Relaxed point defects in Ca3Ga2N4 (I41/acd)

Each is one defect in a periodic cell, named by the atoms that it adds and removes. Nearby atoms may have rearranged, and its site needn't be the most stable one. Unless it was free, the lattice is the bulk crystal's, which may come from another functional.

Ga in place of one N atom (Ca24Ga17N31, charge +3, atomic moments summing to 0.6 μB), loosely relaxed in r2SCAN:
72
Lattice="5.6204 5.6204 -7.853 5.6204 -5.6204 -7.853 -5.6204 5.6204 -7.853" pbc="T T T"
N 5.198 5.235 -21.57
Ga 6.538 4.173 -20.64
Ca 3.789 7.073 -19.836
N 5.664 2.816 -19.397
Ca 3.807 4.289 -19.281
N 2.28 3.221 -17.767
Ca 6.708 4.043 -17.672
N 5.09 6.075 -17.709
Ca 4.298 1.514 -17.644
Ga 1.373 1.871 -16.697
N 5.615 2.859 -15.993
Ca 6.966 0.99 -15.771
Ca 4.313 4.777 -15.8
N 2.795 0.937 -15.714
Ca 1.403 4.629 -15.726
N 2.788 6.561 -15.695
Ca 9.875 0.909 -15.568
N -0.021 2.812 -15.435
Ga 4.232 1.97 -14.875
Ga 7 3.8 -14.763
Ga 1.474 7.552 -14.663
N 5.296 0.55 -13.914
N 6.005 5.229 -13.851
Ca 1.181 1.508 -13.767
N 3.287 3.253 -13.778
N 0.451 6.073 -13.771
N 8.02 2.523 -13.705
Ca -1.25 4.029 -13.693
Ga 6.603 1.475 -12.802
Ga 4.708 4.266 -12.78
Ga -0.866 7.065 -12.659
Ca 1.776 4.41 -12.499
Ca 3.861 1.512 -12.195
N 0.065 2.863 -11.982
Ca 3.687 -1.605 -11.843
N 7.48 0.038 -11.787
N -1.881 5.643 -11.777
N 3.684 5.611 -11.789
N 5.599 2.842 -11.599
N 2.023 0.058 -11.516
Ca 1.749 6.838 -11.143
Ga 6.481 -1.382 -10.857
Ga 0.828 1.527 -10.712
Ga -0.941 4.259 -10.744
N -2.429 3.215 -9.947
N 3.255 -3.252 -9.848
Ga 3.158 0.445 -9.759
Ca 6.776 1.594 -9.837
Ca 4.332 3.993 -9.83
N 5.112 -0.472 -9.72
N 0.317 5.275 -9.651
Ga -1.47 1.912 -8.871
Ga 1.259 3.77 -8.862
Ga 4.218 -1.981 -8.794
Ca -4.132 4.591 -8.246
N 2.776 -0.807 -8.04
N 5.624 2.848 -8.026
N 2.794 4.618 -7.925
N -0.039 2.807 -7.654
Ca 4.47 0.998 -7.525
Ca -1.447 4.653 -7.44
Ca 1.517 1.129 -7.337
Ga 4.227 3.761 -6.818
Ca -1.309 1.582 -5.874
N -3.204 3.357 -5.884
Ca 1.291 4.107 -5.872
N 3.276 2.388 -5.792
N -0.016 2.813 -4.184
Ca 1.867 1.503 -4.016
Ca 1.831 -1.385 -3.769
Ga -0.934 1.357 -2.946
N 0.363 0.421 -1.876

Ga in place of one N atom (Ca24Ga17N31, charge +1, atomic moments summing to 0.5 μB), loosely relaxed in r2SCAN:
72
Lattice="5.6204 5.6204 -7.853 5.6204 -5.6204 -7.853 -5.6204 5.6204 -7.853" pbc="T T T"
N 5.279 5.153 -21.723
Ga 6.538 4.198 -20.603
Ca 3.613 7.181 -19.692
N 5.628 2.843 -19.392
Ca 3.831 4.315 -19.317
N 2.395 3.139 -17.775
N 4.926 6.03 -17.793
Ca 4.381 1.574 -17.694
Ca 6.897 4.186 -17.609
Ga 1.397 1.839 -16.691
Ca 7.006 0.972 -16
N 5.643 2.845 -16.005
Ca 4.339 4.743 -15.832
N 2.809 0.899 -15.707
N 2.807 6.526 -15.65
Ca 1.459 4.554 -15.567
N 0.006 2.717 -15.457
Ca 9.738 0.965 -15.294
Ga 4.242 1.939 -14.883
Ga 7.047 3.704 -14.72
Ga 1.452 7.498 -14.665
N 5.301 0.487 -13.975
N 5.987 5.146 -13.857
Ca 1.202 1.533 -13.756
N 8.055 2.31 -13.812
N 3.259 3.212 -13.753
N 0.444 6.027 -13.752
Ca -1.3 4.044 -13.708
N 2.409 8.828 -13.555
Ga 6.614 1.41 -12.867
Ga 4.693 4.223 -12.793
Ga -0.909 7.036 -12.739
Ca 3.927 1.434 -12.187
Ca 1.772 4.297 -12.206
N -0.085 2.852 -12.047
Ca 3.777 -1.445 -11.757
N 7.474 -0.012 -11.813
N -1.92 5.644 -11.779
N 3.715 5.608 -11.782
N 1.899 0.149 -11.704
N 5.676 2.807 -11.663
Ca 1.853 7.091 -11.561
Ga 0.615 1.438 -10.873
Ga 6.577 -1.422 -10.776
Ga -0.996 4.248 -10.775
N 3.256 -3.16 -9.926
N -2.448 3.206 -9.901
Ca 6.744 1.537 -9.837
Ga 2.713 1.848 -9.775
Ca 4.428 4.132 -9.849
N 0.271 5.188 -9.665
N 5.382 -0.546 -9.575
Ga 1.222 3.681 -8.863
Ga 4.253 -1.947 -8.782
Ga -1.485 1.877 -8.837
N 5.664 2.781 -8.023
Ca -4.257 4.644 -8.001
N 2.799 4.574 -7.968
Ca 4.475 0.806 -7.879
N 2.849 -0.934 -7.792
N -0.044 2.727 -7.623
Ca -1.402 4.636 -7.612
Ca 1.622 1.044 -7.151
Ga 4.222 3.663 -6.886
Ca -1.271 1.587 -5.867
Ca 1.257 4.11 -5.871
N 3.25 2.405 -5.775
N -0.003 2.825 -4.162
Ca 1.899 1.57 -3.939
Ca 1.744 -1.259 -3.561
Ga -0.92 1.391 -2.935
N 0.449 0.403 -1.96

Ga in place of one N atom (Ca24Ga17N31, charge +5, atomic moments summing to 0.6 μB), loosely relaxed in r2SCAN:
72
Lattice="5.6204 5.6204 -7.853 5.6204 -5.6204 -7.853 -5.6204 5.6204 -7.853" pbc="T T T"
N 5.18 5.247 -21.537
Ga 6.47 4.073 -20.71
Ca 3.742 7.082 -19.913
N 5.665 2.797 -19.408
Ca 3.798 4.297 -19.259
N 2.248 3.26 -17.75
Ca 6.68 4 -17.674
N 5.029 5.998 -17.725
Ca 4.306 1.499 -17.636
Ga 1.383 1.884 -16.699
N 5.612 2.862 -15.988
Ca 1.39 4.655 -15.751
Ca 4.284 4.752 -15.796
N 2.806 0.933 -15.726
Ca 7.003 1.062 -15.726
N 2.802 6.577 -15.69
Ca 9.916 0.9 -15.579
N -0.018 2.828 -15.415
Ga 4.24 1.96 -14.873
Ga 6.976 3.818 -14.759
Ga 1.474 7.556 -14.68
N 5.302 0.548 -13.908
Ca 1.232 1.509 -13.809
N 3.297 3.24 -13.777
N 6.001 5.234 -13.842
N 0.437 6.08 -13.806
N 8.012 2.541 -13.721
Ca -1.233 4.056 -13.681
Ga 6.586 1.494 -12.795
Ga 4.706 4.263 -12.781
Ga -0.867 7.053 -12.665
Ca 1.787 4.438 -12.566
Ca 3.879 1.518 -12.182
Ca 3.658 -1.637 -11.868
N 0.168 2.826 -11.887
N 7.468 0.06 -11.776
N -1.855 5.626 -11.773
N 3.683 5.618 -11.796
N 5.597 2.856 -11.587
N 2.102 0.088 -11.394
Ca 1.75 6.807 -11.106
Ga 6.458 -1.36 -10.86
Ga 0.693 1.322 -10.834
Ga -0.932 4.243 -10.715
N -2.429 3.197 -9.984
N 3.256 -3.253 -9.833
Ca 6.797 1.621 -9.848
Ca 4.396 4.078 -9.845
N 5.056 -0.437 -9.724
Ga 3.167 0.266 -9.737
N 0.329 5.292 -9.647
Ga -1.482 1.893 -8.913
Ga 4.225 -2.007 -8.771
Ga 1.211 3.91 -8.726
Ca -4.088 4.584 -8.313
N 2.775 -0.782 -8.044
N 5.616 2.877 -8.033
N 2.805 4.622 -7.947
N 0 2.778 -7.751
Ca 4.472 1.028 -7.533
Ca -1.456 4.644 -7.391
Ca 1.548 1.141 -7.244
Ga 4.221 3.761 -6.816
Ca -1.315 1.55 -5.88
N -3.213 3.379 -5.908
N 3.273 2.395 -5.783
Ca 1.31 4.14 -5.812
N -0.018 2.831 -4.197
Ca 1.873 1.516 -3.974
Ca 1.839 -1.377 -3.81
Ga -0.934 1.373 -2.954
N 0.369 0.445 -1.884

Ga in place of one N atom (Ca24Ga17N31, charge -1, atomic moments summing to 0.5 μB), relaxed in r2SCAN:
72
Lattice="5.6204 5.6204 -7.853 5.6204 -5.6204 -7.853 -5.6204 5.6204 -7.853" pbc="T T T"
N 5.302 5.154 -21.667
Ga 6.657 4.121 -20.623
Ca 3.788 7.181 -19.65
Ca 3.881 4.184 -19.511
N 5.767 2.685 -19.429
N 2.4 3.266 -17.694
Ca 6.97 3.899 -17.68
Ca 4.298 1.536 -17.645
N 8.879 2.238 -17.597
N 5.176 5.936 -17.514
Ga 1.421 1.847 -16.75
Ca 4.085 4.474 -16.064
N 5.691 2.804 -15.929
Ca 1.143 4.665 -15.937
N 2.828 0.916 -15.713
Ca 6.913 0.92 -15.6
N 2.771 6.417 -15.581
N 0.031 2.749 -15.501
Ca 9.74 1.037 -15.274
Ga 4.297 1.844 -14.751
Ga 1.344 7.555 -14.766
Ga 7.072 3.714 -14.668
N 0.169 6.126 -14.094
N 5.234 0.404 -13.769
Ca 1.327 1.469 -13.849
N 3.483 3.254 -13.816
Ca -1.338 4.276 -13.732
N 8.015 2.341 -13.645
Ca 2.156 4.969 -13.338
Ga 4.831 4.241 -12.773
Ga -0.894 7.071 -12.765
Ga 6.533 1.398 -12.694
Ca 3.927 -1.216 -12.084
Ga 0.652 3.232 -11.833
N 3.753 5.667 -11.844
N 1.973 -0.169 -11.675
N 7.561 0.014 -11.745
Ca 3.486 1.784 -11.703
N -1.936 5.739 -11.687
N 5.588 2.805 -11.522
Ga 6.589 -1.442 -10.852
Ca 1.703 6.487 -10.869
Ga 0.964 1.168 -10.687
Ga -1.011 4.347 -10.632
N 5.225 -0.516 -9.775
Ca 6.776 1.599 -9.834
N -2.484 3.153 -9.79
Ca 4.242 4.119 -9.811
N 2.376 2.146 -9.536
N 0.15 5.268 -9.312
Ga 4.191 -1.964 -8.843
Ga -1.461 1.811 -8.77
Ga 1.324 3.66 -8.823
Ca 4.106 0.999 -8.231
N 5.559 2.844 -8.147
Ca -4.288 4.651 -8.017
N 2.821 -0.965 -7.857
N 2.789 4.701 -7.868
Ca 1.238 0.844 -7.752
N -0.055 2.732 -7.551
Ca -1.45 4.589 -7.597
Ga 4.225 3.745 -6.881
N -3.202 3.327 -6.041
Ca 1.306 4.014 -5.909
N 0.628 -0.427 -5.789
Ca -1.315 1.666 -5.837
N 3.267 2.569 -5.679
Ca 1.789 1.351 -4.352
N -0.001 2.822 -4.134
Ca 1.769 -1.306 -3.49
Ga -0.909 1.406 -2.924
N 0.475 0.396 -1.988

Ga in place of one N atom (Ca24Ga17N31, charge -3, atomic moments summing to 0.5 μB), loosely relaxed in r2SCAN:
72
Lattice="5.6204 5.6204 -7.853 5.6204 -5.6204 -7.853 -5.6204 5.6204 -7.853" pbc="T T T"
N 5.289 5.103 -21.662
Ga 6.652 4.1 -20.627
Ca 3.877 4.199 -19.564
Ca 3.842 7.215 -19.628
N 5.757 2.676 -19.432
Ca 4.261 1.601 -17.651
N 2.399 3.274 -17.716
Ca 6.973 3.899 -17.679
N 8.868 2.224 -17.593
N 5.187 5.935 -17.519
Ga 1.406 1.852 -16.749
Ca 4.099 4.498 -16.064
Ca 1.167 4.647 -15.954
N 5.69 2.839 -15.904
N 2.787 0.936 -15.69
Ca 6.893 0.923 -15.615
N 0.037 2.748 -15.553
N 2.771 6.42 -15.603
Ca 9.723 1.062 -15.177
Ga 4.274 1.846 -14.751
Ga 1.354 7.551 -14.771
Ga 7.07 3.722 -14.656
N 0.193 6.12 -14.077
Ca 1.253 1.515 -13.778
N 3.479 3.271 -13.818
N 5.198 0.408 -13.746
Ca -1.294 4.204 -13.693
N 7.985 2.358 -13.612
Ca 2.143 4.959 -13.305
Ga 4.824 4.251 -12.768
Ga -0.905 7.054 -12.768
Ga 6.526 1.393 -12.695
Ca 3.913 -1.221 -12.146
N 3.766 5.699 -11.87
N 7.563 0.011 -11.771
N 1.962 -0.193 -11.686
Ca 3.513 1.729 -11.674
N -1.965 5.753 -11.702
Ga 0.739 3.307 -11.65
N 5.583 2.812 -11.522
Ga 6.585 -1.439 -10.888
Ca 1.678 6.41 -10.82
Ga 1.035 1.171 -10.62
Ga -1.024 4.413 -10.584
N 5.24 -0.525 -9.79
Ca 6.793 1.608 -9.847
N -2.504 3.187 -9.765
Ca 4.192 4.087 -9.819
N 2.517 1.934 -9.446
N -0.006 5.447 -9.238
Ga 1.344 3.637 -9.068
Ga 4.197 -1.978 -8.85
Ga -1.442 1.828 -8.785
Ca 4.17 0.933 -8.193
N 5.574 2.831 -8.153
Ca -4.306 4.671 -8.019
N 2.788 4.705 -7.901
N 2.842 -1.002 -7.832
Ca 1.305 0.87 -7.72
N -0.057 2.738 -7.603
Ca -1.461 4.612 -7.623
Ga 4.214 3.724 -6.918
N -3.193 3.316 -6.041
Ca 1.303 3.987 -6.019
Ca -1.313 1.654 -5.861
N 0.624 -0.413 -5.779
N 3.253 2.55 -5.702
Ca 1.773 1.363 -4.332
N -0.013 2.83 -4.161
Ca 1.771 -1.312 -3.518
Ga -0.918 1.404 -2.927
N 0.498 0.401 -2.029

Ga in place of one Ca atom (Ca23Ga17N32, charge +1), loosely relaxed in r2SCAN:
72
Lattice="5.6204 5.6204 -7.853 5.6204 -5.6204 -7.853 -5.6204 5.6204 -7.853" pbc="T T T"
N 5.29 5.166 -21.679
Ga 6.644 4.26 -20.65
Ca 3.746 7.06 -19.822
Ca 3.841 4.2 -19.548
N 5.71 2.921 -19.339
N 5.135 6.04 -17.808
Ca 4.432 1.553 -17.669
N 2.44 3.165 -17.744
N 8.844 2.331 -17.583
Ca 6.94 4.179 -17.623
Ga 1.431 1.89 -16.632
Ca 4.109 4.608 -16.258
Ca 7.057 0.996 -16.021
N 5.594 2.852 -15.87
N 2.834 0.897 -15.692
N 2.825 6.502 -15.692
Ca 9.894 0.939 -15.494
Ca 1.243 4.729 -15.467
N 0.013 2.793 -15.418
Ga 4.237 1.825 -14.694
Ga 6.968 3.737 -14.694
Ga 1.405 7.5 -14.687
N 5.332 0.347 -13.982
Ca 1.237 1.577 -13.739
Ca -1.327 4.104 -13.738
N 6.041 5.142 -13.643
N 0.541 6.081 -13.61
N 7.909 2.492 -13.532
N 3.211 3.025 -13.439
Ga 6.469 1.326 -12.77
Ga 4.597 4.266 -12.776
Ga -0.921 7.006 -12.764
Ca 4.004 -1.037 -12.227
N -0.055 2.857 -12.011
Ca 1.668 4.398 -12.008
N 7.488 -0.031 -11.78
N 2.124 0.282 -11.788
N -1.949 5.609 -11.781
N 3.696 5.65 -11.762
Ga 3.448 1.94 -11.743
Ca 1.936 7.249 -11.673
N 5.326 2.585 -11.536
Ga 6.589 -1.452 -10.762
Ga 0.87 1.494 -10.814
Ga -1.011 4.202 -10.785
N 2.423 2.547 -10.13
N -2.441 3.171 -9.877
Ca 6.878 1.469 -9.793
Ca 4.315 4.163 -9.825
N 0.314 5.147 -9.683
N 5.358 -0.541 -9.612
Ga -1.381 1.834 -8.877
Ga 1.416 3.711 -8.867
Ga 4.229 -1.928 -8.799
Ca 3.985 1.036 -8.788
N 5.593 2.713 -8.053
Ca -4.194 4.601 -8.105
N 2.84 4.648 -7.863
N 2.804 -0.855 -7.837
Ca -1.313 4.596 -7.768
N 0.092 2.683 -7.708
Ca 1.646 1.013 -7.011
Ga 4.257 3.651 -6.857
Ca -1.252 1.561 -5.91
Ca 1.331 4.101 -5.901
N -3.172 3.241 -5.815
N 3.24 2.478 -5.656
N -0.036 2.825 -4.128
Ca 1.718 -1.508 -3.779
Ca 1.836 1.477 -3.832
Ga -0.952 1.446 -2.9
N 0.376 0.447 -1.843

Ga in place of one Ca atom (Ca23Ga17N32, charge -1), loosely relaxed in r2SCAN:
72
Lattice="5.6204 5.6204 -7.853 5.6204 -5.6204 -7.853 -5.6204 5.6204 -7.853" pbc="T T T"
N 5.224 5.139 -21.731
Ga 6.474 4.173 -20.603
Ca 3.784 7.052 -19.856
N 5.564 2.778 -19.394
Ca 3.748 4.171 -19.439
N 2.377 3.079 -17.845
Ca 4.363 1.583 -17.682
Ca 6.894 4.108 -17.662
N 8.844 2.314 -17.56
Ga 1.412 1.854 -16.66
Ca 7.065 1.013 -16.031
N 5.655 2.844 -15.936
Ca 4.284 4.68 -15.837
N 2.816 0.897 -15.664
N 2.796 6.538 -15.703
Ca 9.896 0.948 -15.502
N 0.038 2.759 -15.399
Ca 1.392 4.626 -15.442
Ga 4.249 1.896 -14.722
Ga 7.032 3.759 -14.703
Ga 1.37 7.466 -14.698
N 5.402 0.426 -14.062
N 3.257 3.327 -13.793
Ca -1.273 4.11 -13.756
N 5.999 5.24 -13.828
Ca 1.337 1.526 -13.663
N 0.479 6.026 -13.671
N 2.334 8.822 -13.653
N 7.98 2.526 -13.536
Ga 6.505 1.402 -12.795
Ga 4.662 4.31 -12.8
Ga -0.959 6.997 -12.772
Ca 3.819 -0.97 -12.257
Ca 1.8 4.27 -12.065
N 0.012 2.806 -11.986
N 7.473 0.009 -11.763
N -1.946 5.604 -11.785
N 3.705 5.672 -11.775
N 1.726 -0.096 -11.722
N 5.516 2.867 -11.586
Ca 1.863 7.16 -11.643
Ga 3.841 1.742 -11.533
Ga 6.528 -1.444 -10.765
Ga 0.942 1.387 -10.77
Ga -0.938 4.2 -10.824
N 2.427 2.468 -9.986
N -2.377 3.154 -9.933
Ca 6.907 1.485 -9.785
Ca 4.354 4.153 -9.834
N 0.345 5.182 -9.733
N -0.334 0.456 -9.631
N 5.431 -0.531 -9.497
Ga 1.411 3.752 -8.872
Ga 4.249 -1.931 -8.784
Ga -1.4 1.875 -8.829
Ca 4.084 0.994 -8.535
N 5.583 2.73 -8.068
Ca -4.263 4.603 -7.941
N 2.807 4.687 -7.868
N 2.832 -0.883 -7.843
Ca -1.308 4.69 -7.84
N 0.014 2.826 -7.631
Ca 1.422 1.007 -7.482
Ga 4.19 3.673 -6.88
Ca -1.299 1.672 -5.862
Ca 1.275 4.124 -5.921
N 3.194 2.446 -5.741
Ca 1.776 1.455 -4.061
N -0.111 2.88 -4.108
Ca 1.819 -1.451 -3.698
Ga -0.963 1.449 -2.892
N 0.357 0.42 -1.836
